Relaxed structures: Nb2Ni2Zn3

A uniaxial stress strained Nb2Ni2Zn3 along [010]. Positive strain is tensile. Indices refer to the conventional cell of the ordered crystal (C2/m). The atoms and the rest of the lattice relaxed, so that the only stress is the imposed one.

Nb2Ni2Zn3 (C2/m), -2% uniaxial strain along [010], relaxed in r2SCAN (VASP):
{"group": "C2/m", "cell": {"a": 8.724, "b": 3.849, "c": 6.262, "beta": 111.66}, "sites": [["Nb", "4i", 0.1458, 0.5, 0.7876], ["Ni", "4i", 0.1527, 0.5, 0.1959], ["Zn", "2a", 0, 0, 0], ["Zn", "4i", 0.1197, 0, 0.4371]]}

Nb2Ni2Zn3 (C2/m), -2% uniaxial strain along [010], relaxed in PBEsol (VASP):
{"group": "C2/m", "cell": {"a": 8.673, "b": 3.819, "c": 6.242, "beta": 111.54}, "sites": [["Nb", "4i", 0.1461, 0.5, 0.788], ["Ni", "4i", 0.1532, 0.5, 0.1968], ["Zn", "2a", 0, 0, 0], ["Zn", "4i", 0.1192, 0, 0.4368]]}

Nb2Ni2Zn3 (C2/m), -1% uniaxial strain along [010], relaxed in r2SCAN (VASP):
{"group": "C2/m", "cell": {"a": 8.703, "b": 3.888, "c": 6.221, "beta": 111.66}, "sites": [["Nb", "4i", 0.1459, 0.5, 0.7865], ["Ni", "4i", 0.1517, 0.5, 0.1957], ["Zn", "2a", 0, 0, 0], ["Zn", "4i", 0.1195, 0, 0.4371]]}

Nb2Ni2Zn3 (C2/m), -1% uniaxial strain along [010], relaxed in PBEsol (VASP):
{"group": "C2/m", "cell": {"a": 8.651, "b": 3.858, "c": 6.205, "beta": 111.54}, "sites": [["Nb", "4i", 0.1462, 0.5, 0.7869], ["Ni", "4i", 0.1523, 0.5, 0.1964], ["Zn", "2a", 0, 0, 0], ["Zn", "4i", 0.1191, 0, 0.4368]]}

Nb2Ni2Zn3 (C2/m), +1% uniaxial strain along [010], relaxed in r2SCAN (VASP):
{"group": "C2/m", "cell": {"a": 8.666, "b": 3.967, "c": 6.149, "beta": 111.66}, "sites": [["Nb", "4i", 0.1461, 0.5, 0.7842], ["Ni", "4i", 0.1496, 0.5, 0.195], ["Zn", "2a", 0, 0, 0], ["Zn", "4i", 0.1194, 0, 0.4376]]}

Nb2Ni2Zn3 (C2/m), +1% uniaxial strain along [010], relaxed in PBEsol (VASP):
{"group": "C2/m", "cell": {"a": 8.607, "b": 3.936, "c": 6.137, "beta": 111.52}, "sites": [["Nb", "4i", 0.1462, 0.5, 0.7845], ["Ni", "4i", 0.1506, 0.5, 0.1956], ["Zn", "2a", 0, 0, 0], ["Zn", "4i", 0.119, 0, 0.4369]]}

Nb2Ni2Zn3 (C2/m), +2% uniaxial strain along [010], relaxed in r2SCAN (VASP):
{"group": "C2/m", "cell": {"a": 8.65, "b": 4.006, "c": 6.119, "beta": 111.69}, "sites": [["Nb", "4i", 0.1461, 0.5, 0.7828], ["Ni", "4i", 0.1486, 0.5, 0.1945], ["Zn", "2a", 0, 0, 0], ["Zn", "4i", 0.1194, 0, 0.4378]]}

Nb2Ni2Zn3 (C2/m), +2% uniaxial strain along [010], relaxed in PBEsol (VASP):
{"group": "C2/m", "cell": {"a": 8.592, "b": 3.975, "c": 6.105, "beta": 111.56}, "sites": [["Nb", "4i", 0.1462, 0.5, 0.7832], ["Ni", "4i", 0.1495, 0.5, 0.1951], ["Zn", "2a", 0, 0, 0], ["Zn", "4i", 0.119, 0, 0.4372]]}

Nb2Ni2Zn3 (C2/m), +2% uniaxial strain along [010], other dimensions held, relaxed in r2SCAN (VASP):
{"group": "C2/m", "cell": {"a": 8.684, "b": 4.006, "c": 6.184, "beta": 111.66}, "sites": [["Nb", "4i", 0.1463, 0.5, 0.785], ["Ni", "4i", 0.1495, 0.5, 0.1938], ["Zn", "2a", 0, 0, 0], ["Zn", "4i", 0.1198, 0, 0.4378]]}

Nb2Ni2Zn3 (C2/m), +2% uniaxial strain along [010], other dimensions held, relaxed in PBEsol (VASP):
{"group": "C2/m", "cell": {"a": 8.627, "b": 3.975, "c": 6.17, "beta": 111.53}, "sites": [["Nb", "4i", 0.1465, 0.5, 0.7854], ["Ni", "4i", 0.1503, 0.5, 0.1945], ["Zn", "2a", 0, 0, 0], ["Zn", "4i", 0.1194, 0, 0.4371]]}
